Relaxed structures from a DFT study of AlEt3 adsorbed on amorphous Si3N4 with 4.3 NH2 and 4.3 NH per nm²

They can include metastable forms and reference structures, such as a clean host or a free molecule. Learned potentials proposed many of the starting structures, and made any amorphous part.

A slab (AlC6H43N46Si31), relaxed in r2SCAN+rVV10 with the first 39 atoms held:
127
Lattice="10.7284 0 0 0.5929 10.8538 0 0 0 30" pbc="T T F"
H 2.188 4.547 5
H 5.754 2.33 5.18
H 10.494 4.261 5.169
H 3.997 7.335 5.398
H 6.981 8.052 5.417
H 3.483 2.948 5.589
H 6.258 10.457 5.727
H 5.228 4.859 5.786
Si 1.007 4.577 5.898
H 1.956 8.568 6.009
H 10.335 1.802 6.179
N 3.734 6.919 6.282
Si 5.192 1.868 6.478
N 3.711 2.662 6.536
N 8.811 6.255 6.483
H 2.967 10.382 6.474
N 5.474 0.144 6.553
H 8.732 0.884 6.606
H 11.187 8.916 6.608
N 0.959 6.191 6.706
Si 7.428 7.49 6.714
N 8.138 0.096 6.828
Si 4.791 5.75 6.882
Si 2.231 7.385 6.867
N 10.335 8.554 7.019
N 1.193 3.546 7.276
Si 10.277 6.88 7.401
N 3.258 10.443 7.433
Si 10.619 2.415 7.501
N 6.178 6.616 7.522
Si 6.697 0.455 7.707
N 6.376 2.136 7.84
Si 2.889 3.427 7.774
Si 9.291 9.658 7.783
Si 8.696 4.95 7.914
N 7.897 8.588 7.904
N 9.094 3.269 7.985
N 3.942 4.813 8.137
N 2.371 7.853 8.543
Si 2.256 0.791 8.62
N 0.534 1.139 8.57
Si 3.487 9.261 8.629
Si 7.494 3.033 8.842
N 9.803 5.945 8.782
N 7.273 4.745 8.887
N 3.077 2.255 8.99
N 4.981 8.628 9
Si 6.639 8.922 9.04
Si 6.43 6.205 9.22
N 7.103 10.534 9.342
N 9.648 10.509 9.323
Si 3.933 5.091 9.822
N 3.408 10.55 9.817
Si 10.512 0.29 9.913
Si 1.97 7.056 10.082
N 7.03 7.604 10.114
N 5.017 6.283 10.25
N 2.311 5.343 10.281
Si 10.031 5.747 10.449
N 7.779 2.477 10.465
Si 8.417 10.335 10.517
Si 3.651 2.449 10.613
N 4.646 3.783 10.587
Si 4.713 7.946 10.617
N 11.1 7.078 10.671
N 0.942 9.718 10.677
N 10.523 4.129 10.878
N 3.032 7.984 11.129
N 4.724 1.265 11.239
N 10.471 1.373 11.284
Si 9.415 2.784 11.306
Si 4.36 10.707 11.281
Si 1.459 4.278 11.403
Si 10.626 8.554 11.374
N 8.964 8.869 11.391
Si 6.434 1.776 11.543
H 5.105 3.992 11.47
N 8.718 6.032 11.506
N 2.226 2.709 11.565
Si 7.913 7.518 11.568
N 5.235 9.276 11.607
Si 2.159 9.35 11.829
N 7.341 0.376 11.88
Si 1.267 1.43 12.239
H 8.637 5.375 12.275
N 2.909 10.828 12.331
H 5.789 9.135 12.447
N 6.171 2.879 12.825
H 7.998 10.771 12.778
N 8.98 3.18 12.94
N 1.486 5.147 12.903
N 0.916 8.564 12.88
H 1.172 7.586 13.065
N 7.046 7.663 13.055
H 6.93 3.429 13.201
H 2.403 5.493 13.166
H 6.407 6.918 13.303
H 8.556 2.404 13.441
H 5.436 2.686 13.486
H 9.825 3.398 13.461
H 1.085 4.675 13.705
H 9.27 0.304 13.755
N 0.828 1.959 13.818
H 7.639 7.852 13.855
H 3.443 8.576 14.23
H 0.144 1.39 14.303
H 1.628 2.067 14.43
H 9.759 6.819 14.362
H 8.724 10.043 14.458
C 9.703 10.517 14.632
Al 11.039 9.03 14.738
C 10.13 7.323 15.269
C 3.198 8.522 15.298
H 2.97 7.474 15.519
H 2.323 10.482 15.453
H 1.128 6.011 15.56
C 2.026 9.446 15.662
H 9.224 7.58 15.839
H 4.124 8.765 15.832
C 9.014 0.509 15.911
H 8.267 1.311 15.858
C 10.95 6.318 16.09
H 9.969 0.977 16.171
H 10.398 5.404 16.339
H 1.873 9.408 16.749
H 9.338 10.742 16.77
H 0.556 6.758 17.033

A slab (AlC6H43N46Si31), relaxed in r2SCAN+rVV10 with the first 39 atoms held:
127
Lattice="10.7284 0 0 0.5929 10.8538 0 0 0 30" pbc="T T F"
H 2.188 4.547 5
H 5.754 2.33 5.18
H 10.494 4.261 5.169
H 3.997 7.335 5.398
H 6.981 8.052 5.417
H 3.483 2.948 5.589
H 6.258 10.457 5.727
H 5.228 4.859 5.786
Si 1.007 4.577 5.898
H 1.956 8.568 6.009
H 10.335 1.802 6.179
N 3.734 6.919 6.282
Si 5.192 1.868 6.478
N 3.711 2.662 6.536
N 8.811 6.255 6.483
H 2.967 10.382 6.474
N 5.474 0.144 6.553
H 8.732 0.884 6.606
H 11.187 8.916 6.608
N 0.959 6.191 6.706
Si 7.428 7.49 6.714
N 8.138 0.096 6.828
Si 4.791 5.75 6.882
Si 2.231 7.385 6.867
N 10.335 8.554 7.019
N 1.193 3.546 7.276
Si 10.277 6.88 7.401
N 3.258 10.443 7.433
Si 10.619 2.415 7.501
N 6.178 6.616 7.522
Si 6.697 0.455 7.707
N 6.376 2.136 7.84
Si 2.889 3.427 7.774
Si 9.291 9.658 7.783
Si 8.696 4.95 7.914
N 7.897 8.588 7.904
N 9.094 3.269 7.985
N 3.942 4.813 8.137
N 2.371 7.853 8.543
Si 2.264 0.795 8.616
N 0.543 1.138 8.556
Si 3.489 9.263 8.631
Si 7.494 3.03 8.839
N 9.805 5.958 8.789
N 7.276 4.743 8.894
N 3.074 2.265 9.001
N 4.982 8.626 8.997
Si 6.639 8.92 9.043
Si 6.426 6.205 9.218
N 7.104 10.534 9.341
N 9.647 10.529 9.308
Si 3.93 5.096 9.822
N 3.431 10.562 9.806
Si 10.529 0.265 9.891
Si 1.967 7.082 10.101
N 7.032 7.595 10.109
N 5.012 6.288 10.241
N 2.31 5.352 10.299
N 7.782 2.461 10.459
Si 10.029 5.751 10.452
Si 8.427 10.345 10.506
Si 3.661 2.449 10.621
N 4.64 3.793 10.597
Si 4.707 7.949 10.619
N 0.971 9.678 10.601
N 10.522 4.116 10.845
N 0.386 7.051 10.764
N 3.035 8.002 11.137
N 4.738 1.268 11.241
N 10.485 1.357 11.256
Si 9.418 2.759 11.283
Si 1.457 4.24 11.348
N 8.969 8.868 11.348
Si 4.374 10.707 11.268
Si 10.639 8.583 11.417
Si 6.443 1.776 11.549
H 5.093 4.018 11.479
N 8.728 6.033 11.521
N 2.228 2.71 11.586
Si 7.922 7.525 11.555
N 5.258 9.282 11.589
Si 2.144 9.372 11.844
N 7.378 0.388 11.895
Si 1.264 1.404 12.229
H 8.58 5.333 12.242
N 2.935 10.842 12.31
H 5.801 9.137 12.436
H 7.855 10.672 12.722
N 6.177 2.868 12.833
H 1.211 6.016 12.801
N 8.985 3.178 12.911
N 0.853 8.819 12.87
N 1.444 5.034 12.973
H 4.359 6.417 12.978
N 7.086 7.715 13.048
H 6.858 3.529 13.169
H 6.36 7.059 13.318
H 8.412 2.475 13.367
H 5.364 2.78 13.422
H 9.835 3.218 13.471
H 0.634 4.67 13.478
H 0.93 8.211 13.672
N 0.74 1.87 13.801
H 7.68 7.9 13.846
C 4.244 6.358 14.068
H 10.761 1.256 14.19
H 3.531 2.611 14.302
H 3.212 8.276 14.277
H 1.496 1.951 14.472
Al 2.743 5.135 14.546
H 5.162 5.889 14.451
H 4.946 8.423 14.489
C 4.093 7.761 14.673
H 10.203 5.497 15.002
C 3.362 3.323 15.123
H 5.477 3.819 15.455
H 2.572 2.869 15.74
H 1.333 7.007 15.723
H 3.952 7.711 15.755
C 10.794 5.265 15.898
C 1.454 5.922 15.856
C 4.62 3.416 16.003
H 10.86 4.173 15.956
H 4.928 2.45 16.416
H 10.183 5.588 16.747
H 1.914 5.828 16.85
H 4.46 4.088 16.852

A slab (AlC6H43N46Si31), relaxed in r2SCAN+rVV10 with the first 39 atoms held:
127
Lattice="10.7284 0 0 0.5929 10.8538 0 0 0 30" pbc="T T F"
H 2.188 4.547 5
H 5.754 2.33 5.18
H 10.494 4.261 5.169
H 3.997 7.335 5.398
H 6.981 8.052 5.417
H 3.483 2.948 5.589
H 6.258 10.457 5.727
H 5.228 4.859 5.786
Si 1.007 4.577 5.898
H 1.956 8.568 6.009
H 10.335 1.802 6.179
N 3.734 6.919 6.282
Si 5.192 1.868 6.478
N 3.711 2.662 6.536
N 8.811 6.255 6.483
H 2.967 10.382 6.474
N 5.474 0.144 6.553
H 8.732 0.884 6.606
H 11.187 8.916 6.608
N 0.959 6.191 6.706
Si 7.428 7.49 6.714
N 8.138 0.096 6.828
Si 4.791 5.75 6.882
Si 2.231 7.385 6.867
N 10.335 8.554 7.019
N 1.193 3.546 7.276
Si 10.277 6.88 7.401
N 3.258 10.443 7.433
Si 10.619 2.415 7.501
N 6.178 6.616 7.522
Si 6.697 0.455 7.707
N 6.376 2.136 7.84
Si 2.889 3.427 7.774
Si 9.291 9.658 7.783
Si 8.696 4.95 7.914
N 7.897 8.588 7.904
N 9.094 3.269 7.985
N 3.942 4.813 8.137
N 2.371 7.853 8.543
Si 2.257 0.792 8.62
N 0.534 1.135 8.566
Si 3.49 9.259 8.628
Si 7.495 3.032 8.842
N 9.796 5.964 8.781
N 7.276 4.744 8.891
N 3.069 2.26 9.001
N 4.984 8.628 8.997
Si 6.641 8.921 9.041
Si 6.429 6.204 9.218
N 7.107 10.532 9.343
N 9.651 10.504 9.323
Si 3.928 5.088 9.825
N 3.414 10.55 9.814
Si 10.516 0.284 9.91
Si 1.981 7.044 10.088
N 7.033 7.6 10.114
N 5.016 6.282 10.245
N 2.302 5.329 10.274
Si 10.029 5.737 10.436
N 7.787 2.471 10.462
Si 8.423 10.325 10.518
Si 3.652 2.454 10.625
N 4.65 3.785 10.591
Si 4.718 7.943 10.614
N 0.39 7.043 10.725
N 0.945 9.708 10.67
N 10.521 4.116 10.81
N 3.039 7.988 11.12
N 4.735 1.27 11.237
N 10.484 1.371 11.28
Si 9.429 2.784 11.286
Si 4.378 10.708 11.27
Si 1.443 4.267 11.41
Si 10.642 8.543 11.389
N 8.979 8.854 11.394
Si 6.447 1.773 11.542
H 5.1 4.004 11.476
N 8.73 6.024 11.511
N 2.236 2.719 11.604
Si 7.918 7.508 11.568
N 5.248 9.276 11.597
Si 2.179 9.361 11.812
N 7.349 0.367 11.88
H 8.591 5.328 12.236
Si 1.273 1.417 12.251
N 2.933 10.832 12.32
H 5.796 9.134 12.441
N 6.199 2.872 12.828
H 7.996 10.763 12.777
N 9.025 3.212 12.921
N 0.953 8.588 12.886
N 1.43 4.992 12.977
N 7.041 7.652 13.048
H 1.279 7.64 13.092
H 6.954 3.434 13.192
H 0.628 5.543 13.253
H 6.372 6.928 13.283
H 9.87 3.49 13.415
H 8.62 2.455 13.463
H 5.455 2.704 13.485
H 1.664 4.368 13.737
H 9.198 0.226 13.774
N 0.816 1.837 13.853
H 7.619 7.831 13.861
H 10.744 1.346 14.228
H 9.705 6.814 14.224
H 3.452 8.636 14.332
H 1.573 1.733 14.519
H 8.66 9.969 14.491
Al 11.018 8.997 14.734
C 9.639 10.447 14.658
C 10.179 7.22 15.135
H 10.955 6.485 15.396
H 2.841 7.399 15.422
C 3.121 8.457 15.362
H 2.275 10.423 15.629
C 1.956 9.38 15.748
C 8.954 0.454 15.927
H 8.21 1.257 15.863
H 4.006 8.589 15.995
H 8.343 7.986 16.058
H 9.912 0.922 16.177
C 9.136 7.257 16.261
H 8.648 6.293 16.442
H 1.752 9.266 16.822
H 9.279 10.7 16.795
H 9.59 7.564 17.207

The free adsorbate (AlC6H15), relaxed in r2SCAN+rVV10:
22
AlC6H15
Al -0.423 0.093 -0.081
C 0.028 -2.892 -0.318
C -1.017 -1.776 -0.208
H -0.428 -3.883 -0.388
H 0.659 -2.767 -1.201
H 0.697 -2.904 0.545
H -1.66 -1.959 0.666
H -1.715 -1.833 -1.055
C -1.327 2.934 -0.02
C -1.778 1.497 -0.31
H -0.474 3.22 -0.64
H -2.118 3.667 -0.202
H -1.012 3.054 1.019
H -2.655 1.247 0.302
H -2.152 1.428 -1.342
C 2.493 -0.396 0.579
C 1.43 0.657 0.247
H 2.24 -0.952 1.484
H 2.595 -1.131 -0.221
H 3.48 0.047 0.74
H 1.741 1.232 -0.638
H 1.395 1.416 1.041
